Relaxed structures from a DFT study of interstitial Mg in Al2SbAs (P-4m2)

They can include metastable forms and reference structures, such as a clean host or a free molecule. Learned potentials proposed many of the starting structures, and made any amorphous part.

A periodic cell (24 Al, 12 As and 12 Sb atoms), relaxed in r2SCAN+rVV10:
48
Lattice="-4.1789 -8.3578 -5.9181 4.1789 -8.3578 5.9181 -8.3578 4.1789 5.9181" pbc="T T T"
Sb -4.178 -8.357 -5.916
As -2.089 -10.448 -2.958
As -6.268 -6.269 -2.958
As -2.089 -6.269 -2.958
Al -2.09 -12.537 -1.6
Al -6.268 -8.358 -1.6
Al -2.09 -8.358 -1.6
Al -6.268 -4.179 -1.6
Al -2.09 -4.179 -1.6
Sb -4.178 -12.536 0.003
Sb 0.001 -12.536 0.003
Sb -8.355 -8.357 0.002
Sb -4.178 -8.357 0.003
Sb 0.001 -8.357 0.002
Sb -8.357 -4.178 0.002
Sb -4.178 -4.178 0.003
Sb 0.001 -4.179 0.003
Al 0 -14.626 1.596
Al -4.181 -10.446 1.597
Al -0.001 -10.446 1.596
Al -8.359 -6.267 1.595
Al -4.181 -6.268 1.597
Al 0 -6.268 1.596
Al -8.358 -2.089 1.596
Al -4.181 -2.089 1.597
Al -0.001 -2.089 1.596
As -6.269 -10.448 2.96
As -2.089 -10.448 2.96
As 2.09 -10.448 2.96
As -6.269 -6.269 2.96
As -2.089 -6.269 2.96
As 2.09 -6.269 2.96
As -6.269 -2.09 2.96
As -2.089 -2.09 2.96
Al -6.269 -12.537 4.318
Al -6.268 -8.358 4.319
Al -2.089 -8.358 4.318
Al 2.089 -8.358 4.318
Al -6.269 -4.179 4.318
Al -2.09 -4.179 4.318
Al -6.268 -0.001 4.319
Sb -4.176 -8.357 5.92
Sb 0.001 -8.357 5.921
Sb -4.178 -4.178 5.92
Al -4.18 -6.268 7.513
Al -0.002 -6.268 7.516
Al -4.18 -2.089 7.514
As -2.091 -6.269 8.879

A periodic cell (24 Al, 12 As, 1 Mg and 12 Sb atoms, charge +2), relaxed in r2SCAN+rVV10:
49
Lattice="-4.1789 -8.3578 -5.9181 4.1789 -8.3578 5.9181 -8.3578 4.1789 5.9181" pbc="T T T"
As -2.089 -10.506 -2.925
As -6.377 -6.302 -2.859
Al -2.109 -12.602 -1.59
Al -6.269 -8.428 -1.556
Al -2.096 -8.419 -1.591
Al -6.265 -4.166 -1.582
Al -2.1 -4.204 -1.602
Sb -4.175 -12.554 0.033
Sb -0.006 -12.572 0.029
Sb -4.175 -8.391 0.022
Sb -0.012 -8.389 0.01
Sb -8.364 -4.214 0.028
Sb -4.179 -4.219 0.006
Sb -0.025 -4.221 0.015
Sb -0.024 -0.045 0.029
Sb -8.335 -8.407 0.059
Al -4.171 -10.472 1.625
Al 0.014 -10.457 1.622
Al -8.388 -6.317 1.632
Al -4.143 -6.3 1.595
Al -0.022 -6.308 1.61
Al 0.015 -2.154 1.634
Al -4.124 -2.134 1.596
Al -0.164 -14.666 1.72
Al -8.192 -2.127 1.726
As -6.255 -6.211 2.921
As -10.447 -2.133 2.937
As -6.269 -10.488 3.032
As -2.082 -10.478 2.959
As 2.082 -10.472 2.987
As -2.089 -6.299 2.988
As 2.067 -6.308 2.968
As -2.069 -2.129 2.98
As -6.151 -2.134 3.05
Al -6.288 -12.726 4.248
Al -2.061 -8.399 4.303
Al 2.063 -8.374 4.317
Al -6.266 -8.248 4.251
Al -2.071 -4.213 4.334
Al -6.244 -4.213 4.401
Al -6.257 -0.054 4.402
Sb -4.155 -8.406 5.932
Sb -0.001 -8.403 5.937
Mg -6.272 -10.488 5.957
Sb -4.134 -4.217 5.964
Al -4.223 -6.306 7.535
Al -0.017 -6.304 7.493
Al -4.197 -2.137 7.567
As -2.104 -6.41 8.844

A periodic cell (24 Al, 12 As, 1 Mg and 12 Sb atoms), relaxed in r2SCAN+rVV10:
49
Lattice="-4.1789 -8.3578 -5.9181 4.1789 -8.3578 5.9181 -8.3578 4.1789 5.9181" pbc="T T T"
As -2.132 -10.402 -2.969
Mg -4.173 -8.364 -2.96
As -6.246 -6.296 -2.955
As -2.131 -6.319 -2.989
Al -2.161 -4.207 -1.656
Al -2.127 -12.512 -1.633
Al -6.256 -4.171 -1.617
Al -1.922 -8.353 -1.443
Al -6.433 -8.345 -1.441
Sb -4.157 -12.548 0.025
Sb -4.173 -8.35 0.041
Sb -8.345 -4.18 -0.023
Sb -4.185 -4.164 0.002
Al -0.028 -14.473 1.428
Al -0.034 -2.25 1.431
Al -4.176 -10.465 1.616
Al -8.368 -6.218 1.623
Al -4.155 -6.233 1.609
Al -8.362 -2.104 1.589
Al -4.171 -2.084 1.601
Al 0.008 -10.441 1.652
Al 0.017 -6.272 1.658
As -6.259 -6.266 2.937
As -6.268 -2.102 2.93
As -6.275 -10.441 2.958
As -2.088 -10.435 2.971
As -2.076 -6.27 2.976
As 2.105 -6.263 2.993
As -2.064 -2.057 2.97
Al -6.252 -12.539 4.301
Al -2.093 -8.357 4.328
Al 2.049 -8.368 4.306
Al -6.224 -8.346 4.289
Al -6.189 -4.178 4.281
Al -2.039 -4.178 4.311
Al -6.303 -0.012 4.255
Sb -8.356 -8.208 5.824
Sb -8.406 -0.154 5.826
Sb -4.178 -8.364 5.93
Sb -0.007 -8.358 5.933
Sb -4.127 -4.178 5.906
Sb -8.185 -4.176 5.993
Sb -4.345 0.008 6.007
Al -4.186 -6.264 7.504
Al -0.005 -6.28 7.53
Al -4.187 -2.125 7.537
As -6.256 -6.279 8.889
As -2.105 -6.268 8.867
Sb -4.193 -4.185 11.797

A periodic cell (24 Al, 12 As, 1 Mg and 12 Sb atoms, charge +1, atomic moments summing to 0.3 μB), relaxed in r2SCAN+rVV10:
49
Lattice="-4.1789 -8.3578 -5.9181 4.1789 -8.3578 5.9181 -8.3578 4.1789 5.9181" pbc="T T T"
As -2.08 -10.495 -2.924
As -6.416 -6.307 -2.859
Al -2.111 -12.59 -1.583
Al -2.097 -8.401 -1.594
Al -6.276 -4.176 -1.579
Al -2.088 -4.213 -1.615
Al -6.28 -8.425 -1.55
Sb -0.004 -12.575 0.025
Sb -4.18 -8.389 0.025
Sb -0.009 -8.38 0.007
Sb -8.37 -4.206 0.026
Sb -4.169 -4.223 -0.01
Sb -0.015 -4.225 0.013
Sb -0.017 -0.037 0.028
Sb -8.333 -8.405 0.08
Al -4.189 -10.476 1.63
Al 0.001 -10.46 1.614
Al -8.373 -6.296 1.634
Al -4.148 -6.29 1.595
Al -0.02 -6.305 1.616
Al -4.096 -2.138 1.588
Al 0.026 -2.148 1.627
Al -0.182 -14.662 1.733
Al -8.186 -2.123 1.737
As -6.249 -6.169 2.929
As -10.45 -2.13 2.921
As -2.092 -10.482 2.957
As 2.074 -10.476 2.976
As -2.092 -6.301 2.991
As 2.073 -6.302 2.974
As -6.113 -2.135 3.03
As -2.052 -2.129 2.982
As -6.267 -10.487 3.051
Al -6.288 -12.736 4.23
Al -6.269 -8.235 4.228
Al -2.071 -8.403 4.309
Al 2.073 -8.38 4.314
Al -2.078 -4.213 4.34
Al -6.232 -4.188 4.396
Al -6.242 -0.081 4.397
Sb -4.169 -8.412 5.926
Sb 0.003 -8.407 5.925
Mg -6.273 -10.485 5.951
Sb -4.135 -4.222 5.981
Sb -0.006 -4.208 5.959
Al -4.223 -6.326 7.538
Al -0.049 -6.322 7.503
Al -4.18 -2.139 7.582
As -2.12 -6.45 8.859

A periodic cell (48 Al, 24 As, 1 Mg and 24 Sb atoms, charge +1, atomic moments summing to 0.3 μB), relaxed in r2SCAN+rVV10:
97
Lattice="0 8.3578 11.8363 8.3578 -12.5367 0 8.3578 12.5367 0" pbc="T T T"
Sb 8.345 -8.352 0
Sb 4.178 -4.172 0.004
Sb 8.357 -4.175 -0.001
Sb 12.534 -4.174 0.003
Sb 8.355 -0.003 -0.001
Sb 12.536 0 0.002
Mg 2.089 2.084 0
Sb 8.358 4.186 0.006
Sb 12.538 4.186 0.006
Sb 8.354 8.362 0
Al 8.37 -6.248 1.607
Al 4.179 -2.106 1.621
Al 8.363 -2.091 1.595
Al 12.535 -2.088 1.598
Al 8.399 2.088 1.582
Al 12.501 2.089 1.584
Al 4.171 6.286 1.608
Al 8.358 6.277 1.597
Al 12.539 6.277 1.596
Al 8.36 10.43 1.616
Al 8.178 -10.45 1.685
Al 4.355 2.082 1.683
As 2.089 2.088 2.897
As 6.276 -6.258 2.951
As 10.447 -6.258 2.967
As 6.278 -2.091 2.963
As 10.446 -2.092 2.961
As 6.38 2.082 3.037
As 10.448 2.089 2.974
As 14.511 2.075 3.046
As 6.263 6.279 2.954
As 10.447 6.272 2.953
As 6.26 10.446 2.962
As 10.447 10.436 2.965
Al 6.276 -4.177 4.327
Al 10.444 -4.17 4.334
Al 2.092 -0.008 4.3
Al 10.449 -0.008 4.324
Al 2.09 4.181 4.299
Al 6.288 4.212 4.329
Al 10.447 4.19 4.316
Al 14.611 4.212 4.331
Al 10.444 8.346 4.329
Al 6.26 8.36 4.329
Al 6.297 -0.037 4.36
Al 14.602 -0.042 4.365
Sb 8.361 -4.169 5.937
Sb 4.174 0.008 5.904
Sb 4.182 4.158 5.89
Sb 8.363 4.203 5.921
Sb 12.53 4.206 5.918
Sb 4.169 8.361 5.935
Sb 8.351 8.361 5.917
Sb 12.538 8.361 5.912
Sb 8.366 12.542 5.905
Sb 8.356 16.695 5.893
Sb 8.384 -0.012 5.958
Sb 12.511 -0.017 5.955
Al 8.331 -6.292 7.478
Al 4.181 2.086 7.508
Al 8.339 2.114 7.497
Al 12.568 2.112 7.49
Al 4.201 6.241 7.479
Al 8.364 6.282 7.521
Al 12.53 6.286 7.518
Al 4.177 10.434 7.548
Al 8.373 10.452 7.496
Al 12.527 10.451 7.494
Al 8.365 14.62 7.508
Al 8.364 -2.096 7.553
As 10.454 2.234 8.819
As 2.086 6.12 8.803
As 6.254 -2.086 8.87
As 6.266 2.095 8.879
As 6.265 6.261 8.875
As 10.446 6.317 8.881
As 14.625 6.264 8.875
As 6.282 10.448 8.87
As 10.45 10.454 8.871
As 6.276 14.629 8.879
As 10.45 14.591 8.87
As 10.449 -2.103 8.964
Al 10.447 0.173 10.134
Al 2.093 8.167 10.139
Al 6.246 -0.004 10.219
Al 2.089 4.104 10.248
Al 6.266 4.179 10.244
Al 14.625 4.179 10.242
Al 10.448 4.26 10.247
Al 6.29 8.359 10.212
Al 10.449 8.383 10.235
Al 14.602 8.362 10.213
Al 6.295 12.531 10.217
Al 10.449 12.524 10.235
Sb 4.194 8.345 11.834
Sb 16.701 8.348 11.833
Sb 4.192 12.541 11.834

A periodic cell (48 Al, 24 As, 1 Mg and 24 Sb atoms, charge +2), relaxed in r2SCAN+rVV10:
97
Lattice="0 8.3578 11.8363 8.3578 -12.5367 0 8.3578 12.5367 0" pbc="T T T"
Sb 8.341 -8.341 0.009
Sb 4.183 -4.169 0
Sb 4.196 -0.018 0.004
Sb 8.356 -0.011 0.003
Sb 12.537 -0.012 0.001
Sb 16.698 -0.019 0.004
Mg 2.089 2.087 0.013
Sb 4.197 4.195 0.008
Sb 8.358 4.192 0.009
Sb 12.536 4.192 0.01
Al 8.364 -6.24 1.629
Al 4.173 -2.113 1.631
Al 8.36 -2.1 1.598
Al 12.533 -2.099 1.599
Al 8.392 2.088 1.581
Al 12.501 2.087 1.58
Al 4.171 6.297 1.627
Al 8.358 6.283 1.602
Al 12.534 6.283 1.603
Al 8.363 10.421 1.629
Al 8.188 -10.45 1.685
Al 4.347 2.086 1.685
As 2.088 2.09 2.906
As 6.267 -6.261 2.964
As 10.446 -6.255 2.973
As 6.273 -2.088 2.962
As 10.446 -2.086 2.959
As 6.363 2.083 3.035
As 10.446 2.087 2.97
As 14.529 2.083 3.034
As 6.266 6.276 2.963
As 10.445 6.265 2.96
As 6.262 10.447 2.961
As 10.445 10.437 2.971
Al 6.269 -4.172 4.33
Al 10.446 -4.16 4.333
Al 2.089 -0.016 4.312
Al 10.447 -0.005 4.322
Al 2.087 4.197 4.312
Al 6.278 4.212 4.345
Al 10.445 4.182 4.322
Al 14.613 4.212 4.346
Al 10.444 8.341 4.332
Al 6.263 8.364 4.331
Al 6.281 -0.039 4.365
Al 14.609 -0.039 4.362
Sb 8.361 -4.171 5.927
Sb 4.17 0.014 5.914
Sb 8.38 -0.012 5.942
Sb 12.514 -0.013 5.943
Sb 4.175 4.163 5.904
Sb 8.365 4.199 5.924
Sb 12.527 4.196 5.923
Sb 4.172 8.367 5.928
Sb 8.353 8.354 5.916
Sb 12.537 8.354 5.914
Sb 8.364 12.548 5.91
Sb 8.359 16.697 5.906
Al 8.329 -6.279 7.486
Al 8.34 -2.095 7.537
Al 4.175 2.09 7.519
Al 8.327 2.102 7.493
Al 12.567 2.1 7.494
Al 4.205 6.26 7.486
Al 8.361 6.279 7.523
Al 12.531 6.278 7.522
Al 4.195 10.441 7.539
Al 8.381 10.449 7.496
Al 12.514 10.448 7.496
Al 8.361 14.624 7.519
As 10.446 2.183 8.82
As 2.088 6.173 8.815
As 6.248 -2.085 8.867
As 10.445 -2.093 8.942
As 6.264 2.09 8.881
As 6.266 6.266 8.879
As 10.446 6.287 8.881
As 14.625 6.266 8.878
As 6.288 10.451 8.866
As 10.447 10.452 8.882
As 6.271 14.627 8.881
As 10.447 14.614 8.877
Al 6.238 -0.007 10.219
Al 10.447 0.161 10.165
Al 6.265 4.18 10.242
Al 14.624 4.18 10.242
Al 2.088 8.192 10.163
Al 6.295 8.366 10.212
Al 10.445 8.366 10.239
Al 14.598 8.367 10.212
Al 6.298 12.529 10.218
Al 10.447 12.535 10.242
Al 2.088 4.135 10.261
Al 10.445 4.225 10.26
Sb 8.35 4.171 11.833
Sb 12.54 4.173 11.834
Sb 8.35 16.723 11.834

A periodic cell (48 Al, 24 As and 24 Sb atoms), relaxed in r2SCAN+rVV10:
96
Lattice="0 8.3578 11.8363 8.3578 -12.5367 0 8.3578 12.5367 0" pbc="T T T"
Sb 8.358 -8.358 0
Sb 4.18 -4.18 0.001
Sb 8.358 -4.178 -0.001
Sb 12.538 -4.18 0.001
Sb 4.179 -0.002 0
Sb 12.537 -0.001 0
Sb 4.179 4.178 -0.001
Sb 8.358 4.179 0
Sb 12.537 4.178 -0.001
Sb 8.358 8.359 -0.001
Al 8.358 -10.448 1.597
Al 8.358 -6.267 1.596
Al 4.179 -2.09 1.597
Al 8.358 -2.088 1.596
Al 12.537 -2.09 1.597
Al 4.179 2.089 1.596
Al 8.358 2.089 1.597
Al 12.537 2.089 1.596
Al 4.179 6.267 1.597
Al 8.358 6.269 1.596
Al 12.537 6.267 1.597
Al 8.358 10.449 1.596
As 6.269 -6.268 2.959
As 10.446 -6.268 2.959
As 6.268 -2.089 2.959
As 10.447 -2.089 2.96
As 2.089 2.089 2.959
As 6.268 2.09 2.959
As 10.447 2.089 2.959
As 14.626 2.089 2.959
As 6.269 6.268 2.959
As 10.446 6.269 2.959
As 6.268 10.448 2.959
As 10.447 10.448 2.96
Al 6.268 -4.179 4.322
Al 10.447 -4.179 4.322
Al 2.09 0 4.323
Al 6.268 0 4.322
Al 10.448 0 4.322
Al 14.625 0 4.322
Al 2.089 4.179 4.321
Al 6.268 4.179 4.321
Al 10.447 4.179 4.321
Al 14.626 4.179 4.321
Al 6.268 8.358 4.322
Al 10.447 8.358 4.322
Sb 8.358 -4.179 5.919
Sb 4.18 -0.001 5.919
Sb 8.358 0.001 5.917
Sb 12.537 -0.001 5.919
Sb 0 4.179 5.917
Sb 4.179 4.177 5.918
Sb 8.358 4.179 5.917
Sb 12.537 4.177 5.918
Sb 4.179 8.357 5.918
Sb 8.358 8.358 5.919
Sb 12.537 8.357 5.918
Sb 8.358 12.538 5.917
Al 8.358 -6.269 7.515
Al 8.358 -2.088 7.514
Al 4.179 2.088 7.515
Al 8.358 2.091 7.514
Al 12.537 2.088 7.515
Al 4.179 6.268 7.514
Al 8.358 6.268 7.515
Al 12.537 6.268 7.514
Al 4.179 10.446 7.515
Al 8.358 10.448 7.514
Al 12.537 10.446 7.515
Al 8.358 14.628 7.514
As 6.269 -2.089 8.877
As 10.446 -2.089 8.877
As 6.268 2.09 8.878
As 10.447 2.09 8.878
As 2.089 6.268 8.877
As 6.268 6.268 8.877
As 10.447 6.268 8.877
As 14.626 6.268 8.877
As 6.269 10.447 8.877
As 10.446 10.447 8.877
As 6.268 14.627 8.878
As 10.447 14.627 8.878
Al 6.268 0 10.24
Al 10.447 0 10.24
Al 2.09 4.179 10.241
Al 6.268 4.179 10.24
Al 10.448 4.179 10.241
Al 14.625 4.179 10.24
Al 2.089 8.358 10.239
Al 6.268 8.358 10.239
Al 10.447 8.358 10.239
Al 14.626 8.358 10.239
Al 6.268 12.537 10.24
Al 10.447 12.537 10.24
Sb 0.001 8.358 11.835
Sb 8.358 8.358 11.835

A periodic cell (24 Al, 12 As, 1 Mg and 12 Sb atoms, charge +2), relaxed in r2SCAN+rVV10:
49
Lattice="-4.1789 -8.3578 -5.9181 4.1789 -8.3578 5.9181 -8.3578 4.1789 5.9181" pbc="T T T"
As -6.299 -6.289 -2.964
As -2.089 -10.459 -2.921
As -2.09 -6.264 -2.92
Al -6.145 -4.168 -1.714
Al -2.099 -12.615 -1.556
Al -6.275 -8.366 -1.595
Al -2.096 -4.107 -1.556
Al -2.095 -8.366 -1.442
Sb -8.216 -4.176 -0.052
Sb -4.228 -8.359 0.043
Sb -4.184 -4.192 0.02
Mg -10.446 -4.186 1.48
Al -0.073 -14.588 1.58
Al -4.191 -10.459 1.607
Al -0.015 -10.443 1.589
Al -8.27 -6.313 1.605
Al -4.171 -6.272 1.62
Al -0.024 -6.259 1.606
Al -4.179 -2.086 1.588
Al -0.086 -2.134 1.596
Al -8.278 -2.04 1.607
As -2.094 -10.42 2.943
As -6.267 -10.451 2.975
As -6.238 -6.265 2.997
As -2.091 -6.268 2.969
As -6.236 -2.088 2.984
As -2.119 -2.094 2.979
Al 1.949 -8.359 4.203
Al -6.263 -12.541 4.295
Al -6.25 -8.368 4.32
Al -2.087 -8.349 4.323
Al -6.248 -4.173 4.329
Al -2.101 -4.188 4.317
Al -6.253 0.011 4.314
Sb 4.043 -8.366 5.846
Sb -0.011 -8.353 5.932
Sb -8.34 -8.339 5.905
Sb -4.171 -8.345 5.921
Sb -8.309 -4.168 5.948
Sb -4.169 -4.177 5.925
Sb -0.019 -4.163 5.913
Sb -8.339 -0.015 5.907
Sb -4.179 -0.011 5.922
Al -4.163 -6.258 7.507
Al -0.018 -6.25 7.495
Al -4.158 -2.099 7.51
As -6.27 -6.283 8.837
As -6.266 -2.08 8.836
As -2.085 -6.268 8.88

A periodic cell (24 Al, 12 As and 12 Sb atoms), relaxed in HSE06:
48
Lattice="-4.1789 -8.3578 -5.9181 4.1789 -8.3578 5.9181 -8.3578 4.1789 5.9181" pbc="T T T"
Sb -4.178 -8.357 -5.916
As -2.09 -10.448 -2.957
As -6.269 -6.269 -2.957
As -2.09 -6.269 -2.957
Al -2.089 -12.537 -1.59
Al -6.268 -8.358 -1.59
Al -2.089 -8.358 -1.59
Al -6.268 -4.179 -1.59
Al -2.089 -4.179 -1.59
Sb -4.178 -12.536 0.001
Sb 0.001 -12.536 0.002
Sb -8.358 -8.357 0.002
Sb -4.178 -8.357 0.001
Sb 0.001 -8.357 0.002
Sb -8.357 -4.179 0.002
Sb -4.178 -4.178 0.001
Sb 0.001 -4.178 0.002
Al -0.002 -14.625 1.587
Al -4.18 -10.447 1.587
Al -0.001 -10.447 1.587
Al -8.359 -6.268 1.587
Al -4.18 -6.268 1.586
Al -0.002 -6.268 1.587
Al -8.359 -2.089 1.587
Al -4.18 -2.089 1.587
Al -0.001 -2.089 1.587
As -6.268 -10.448 2.96
As -2.089 -10.448 2.961
As 2.089 -10.448 2.961
As -6.268 -6.269 2.961
As -2.09 -6.269 2.961
As 2.089 -6.269 2.961
As -6.268 -2.09 2.961
As -2.089 -2.09 2.961
Al -6.268 -12.537 4.328
Al -6.269 -8.358 4.327
Al -2.089 -8.358 4.328
Al 2.09 -8.358 4.328
Al -6.268 -4.179 4.328
Al -2.089 -4.179 4.328
Al -6.269 0 4.327
Sb -4.179 -8.357 5.92
Sb 0.001 -8.357 5.92
Sb -4.178 -4.179 5.92
Al -4.18 -6.268 7.505
Al -0.001 -6.268 7.505
Al -4.18 -2.089 7.505
As -2.089 -6.269 8.879

A periodic cell (24 Al, 12 As, 1 Mg and 12 Sb atoms, charge +2), relaxed in HSE06:
49
Lattice="-4.1789 -8.3578 -5.9181 4.1789 -8.3578 5.9181 -8.3578 4.1789 5.9181" pbc="T T T"
As -2.089 -10.501 -2.927
As -6.366 -6.308 -2.861
Al -2.113 -12.597 -1.587
Al -2.094 -8.419 -1.584
Al -6.261 -4.173 -1.578
Al -2.1 -4.199 -1.595
Al -6.272 -8.429 -1.546
Sb -0.005 -12.57 0.022
Sb -4.175 -8.392 0.024
Sb -0.007 -8.389 0.01
Sb -8.362 -4.216 0.028
Sb -4.178 -4.218 0.008
Sb -0.02 -4.221 0.012
Sb -0.021 -0.046 0.027
Sb -8.341 -8.402 0.06
Al -4.166 -10.475 1.619
Al 0.01 -10.459 1.618
Al -8.385 -6.316 1.631
Al -4.144 -6.299 1.591
Al -0.021 -6.305 1.606
Al 0.012 -2.155 1.631
Al -4.125 -2.132 1.594
Al -0.165 -14.663 1.708
Al -8.198 -2.127 1.716
As -6.254 -6.22 2.929
As -10.45 -2.13 2.938
As -6.27 -10.489 3.027
As -2.082 -10.48 2.965
As 2.082 -10.473 2.983
As -2.09 -6.302 2.987
As 2.068 -6.306 2.972
As -6.161 -2.133 3.041
As -2.07 -2.129 2.984
Al -6.283 -12.721 4.256
Al -2.063 -8.399 4.31
Al 2.062 -8.376 4.319
Al -6.262 -8.253 4.255
Al -2.073 -4.216 4.34
Al -6.243 -4.211 4.398
Al -6.255 -0.055 4.399
Sb -4.159 -8.402 5.936
Sb 0 -8.403 5.936
Mg -6.271 -10.486 5.954
Sb -4.14 -4.217 5.963
Sb 0.001 -4.204 5.954
Al -4.218 -6.301 7.535
Al -0.015 -6.309 7.496
Al -4.202 -2.134 7.559
As -2.101 -6.401 8.854

A periodic cell (24 Al, 12 As, 1 Mg and 12 Sb atoms, charge +1, net moment 1 μB), relaxed in HSE06:
49
Lattice="-4.1789 -8.3578 -5.9181 4.1789 -8.3578 5.9181 -8.3578 4.1789 5.9181" pbc="T T T"
As -2.082 -10.495 -2.925
As -6.406 -6.308 -2.866
Al -2.11 -12.589 -1.577
Al -2.093 -8.402 -1.588
Al -6.279 -4.181 -1.573
Al -2.084 -4.209 -1.609
Al -6.286 -8.422 -1.546
Sb -0.002 -12.575 0.021
Sb -4.181 -8.389 0.024
Sb -0.001 -8.381 0.008
Sb -8.372 -4.207 0.029
Sb -4.168 -4.217 -0.012
Sb -0.006 -4.223 0.01
Sb -0.013 -0.038 0.025
Sb -8.339 -8.4 0.081
Al -4.185 -10.477 1.626
Al 0 -10.462 1.609
Al -8.371 -6.294 1.632
Al -4.151 -6.286 1.59
Al -0.018 -6.302 1.612
Al -4.1 -2.136 1.588
Al 0.024 -2.147 1.623
Al -0.178 -14.664 1.721
Al -8.19 -2.122 1.728
As -6.25 -6.178 2.933
As -10.45 -2.129 2.925
As -6.27 -10.487 3.045
As -2.09 -10.484 2.963
As 2.075 -10.477 2.974
As -2.094 -6.303 2.989
As 2.072 -6.304 2.979
As -6.122 -2.135 3.029
As -2.053 -2.13 2.985
Al -6.283 -12.732 4.237
Al -6.266 -8.24 4.234
Al -2.076 -8.403 4.317
Al 2.075 -8.383 4.319
Al -2.083 -4.216 4.347
Al -6.229 -4.19 4.394
Al -6.238 -0.079 4.394
Mg -6.27 -10.485 5.949
Sb -4.175 -8.407 5.931
Sb 0.003 -8.408 5.922
Sb -4.145 -4.222 5.983
Sb -0.007 -4.213 5.959
Al -4.22 -6.323 7.536
Al -0.048 -6.327 7.502
Al -4.186 -2.136 7.575
As -2.118 -6.442 8.862

A periodic cell (24 Al, 12 As, 1 Mg and 12 Sb atoms), relaxed in HSE06:
49
Lattice="-4.1789 -8.3578 -5.9181 4.1789 -8.3578 5.9181 -8.3578 4.1789 5.9181" pbc="T T T"
As -6.45 -6.27 -2.898
Al -2.106 -12.544 -1.59
Al -6.297 -8.377 -1.575
Al -2.091 -8.349 -1.615
Al -2.069 -4.184 -1.647
Al -6.294 -4.15 -1.601
Sb -4.161 -4.18 -0.059
Sb -0.001 -16.708 0.002
Sb -4.187 -8.344 -0.004
Sb -8.378 -4.155 0.005
Sb -8.333 -8.359 0.075
Al -4.204 -10.438 1.603
Al -0.01 -10.427 1.579
Al -0.015 -6.262 1.596
Al -8.358 -6.234 1.609
Al -4.156 -6.234 1.562
Al -4.071 -2.101 1.551
Al 0.042 -2.105 1.594
Al -0.19 -14.628 1.719
Al -8.177 -2.076 1.722
As -2.102 -10.447 2.932
As 2.067 -10.442 2.945
As -6.244 -6.099 2.911
As -10.448 -2.093 2.886
As -6.269 -10.447 3.039
As -10.428 -6.273 2.975
As -2.098 -6.263 2.965
As 2.078 -6.262 2.963
As -6.077 -2.099 2.991
As -2.037 -2.091 2.957
Al -6.28 -12.707 4.193
Al -6.272 -8.186 4.187
Al -2.087 -8.368 4.293
Al 2.088 -8.35 4.296
Al -2.091 -4.175 4.323
Al -6.215 -4.129 4.369
Al -6.219 -0.062 4.367
Mg -6.267 -10.448 5.919
Sb -8.353 -8.366 5.919
Sb -4.189 -8.375 5.899
Sb 0.004 -8.372 5.883
Sb -8.354 -4.156 5.901
Sb -0.017 -4.18 5.938
Sb -8.351 -0.011 5.901
Sb -4.143 -4.187 5.976
Al -4.227 -6.306 7.512
Al -0.083 -6.303 7.479
Al -4.172 -2.097 7.566
As -2.138 -6.442 8.842

A periodic cell (24 Al, 12 As, 1 Mg and 12 Sb atoms), relaxed in HSE06:
49
Lattice="-4.1789 -8.3578 -5.9181 4.1789 -8.3578 5.9181 -8.3578 4.1789 5.9181" pbc="T T T"
As -2.126 -10.409 -2.966
Mg -4.172 -8.363 -2.961
As -6.254 -6.29 -2.956
As -2.128 -6.309 -2.987
Al -2.117 -12.518 -1.624
Al -6.257 -4.168 -1.608
Al -2.151 -4.201 -1.645
Al -6.42 -8.346 -1.444
Al -1.933 -8.349 -1.448
Sb -4.154 -12.545 0.02
Sb -4.172 -8.35 0.042
Sb -8.349 -4.182 -0.021
Sb -4.181 -4.167 -0.001
Al -0.032 -14.484 1.431
Al -0.031 -2.239 1.435
Al -4.173 -10.464 1.612
Al 0.009 -10.438 1.641
Al 0.017 -6.277 1.643
Al -8.365 -6.225 1.616
Al -4.154 -6.234 1.605
Al -8.36 -2.102 1.584
Al -4.173 -2.088 1.595
As -6.257 -6.262 2.938
As -6.267 -2.102 2.933
As 2.098 -10.457 2.97
As -6.274 -10.44 2.958
As -2.084 -10.435 2.969
As -2.071 -6.271 2.973
As 2.101 -6.264 2.99
As -2.068 -2.064 2.969
Al -6.253 -12.54 4.304
Al -2.092 -8.357 4.332
Al 2.052 -8.368 4.31
Al -6.231 -8.343 4.293
Al -6.194 -4.177 4.29
Al -2.045 -4.183 4.32
Al -6.306 -0.016 4.267
Sb -8.355 -8.222 5.839
Sb -8.405 -0.138 5.839
Sb -4.182 -8.363 5.927
Sb -0.006 -8.36 5.931
Sb -4.133 -4.174 5.912
Sb -8.205 -4.179 5.979
Sb -4.329 0.009 5.993
Al -4.187 -6.266 7.502
Al -0.011 -6.279 7.521
Al -4.189 -2.116 7.533
As -2.106 -6.273 8.871
Sb -4.193 -4.184 11.795

A periodic cell (24 Al, 12 As and 12 Sb atoms), relaxed in DD-RSH-CAM:
48
Lattice="-4.1789 -8.3578 -5.9181 4.1789 -8.3578 5.9181 -8.3578 4.1789 5.9181" pbc="T T T"
Sb -4.177 -8.357 -5.916
As -2.09 -10.448 -2.957
As -6.269 -6.269 -2.957
As -2.09 -6.269 -2.957
Al -2.089 -12.537 -1.592
Al -6.268 -8.358 -1.592
Al -2.089 -8.358 -1.592
Al -6.268 -4.179 -1.592
Al -2.089 -4.179 -1.592
Sb -4.178 -12.536 0.001
Sb 0.001 -12.536 0.002
Sb -8.357 -8.357 0.002
Sb -4.178 -8.357 0.001
Sb 0.001 -8.357 0.002
Sb -8.357 -4.178 0.002
Sb -4.178 -4.178 0.001
Sb 0.001 -4.178 0.002
Al -0.002 -14.625 1.588
Al -4.18 -10.447 1.588
Al -0.001 -10.447 1.588
Al -8.359 -6.268 1.589
Al -4.18 -6.268 1.588
Al -0.002 -6.267 1.588
Al -8.359 -2.089 1.588
Al -4.18 -2.089 1.588
Al -0.001 -2.089 1.589
As -6.268 -10.448 2.96
As -2.089 -10.448 2.961
As 2.089 -10.448 2.961
As -6.268 -6.269 2.961
As -2.09 -6.269 2.961
As 2.089 -6.269 2.961
As -6.268 -2.091 2.96
As -2.089 -2.09 2.961
Al -6.268 -12.537 4.326
Al -6.269 -8.358 4.326
Al -2.089 -8.358 4.326
Al 2.09 -8.358 4.326
Al -6.268 -4.179 4.326
Al -2.089 -4.179 4.326
Al -6.268 0 4.326
Sb -4.179 -8.357 5.92
Sb 0.001 -8.357 5.92
Sb -4.178 -4.178 5.92
Al -4.18 -6.268 7.507
Al -0.001 -6.268 7.506
Al -4.18 -2.089 7.507
As -2.089 -6.269 8.879
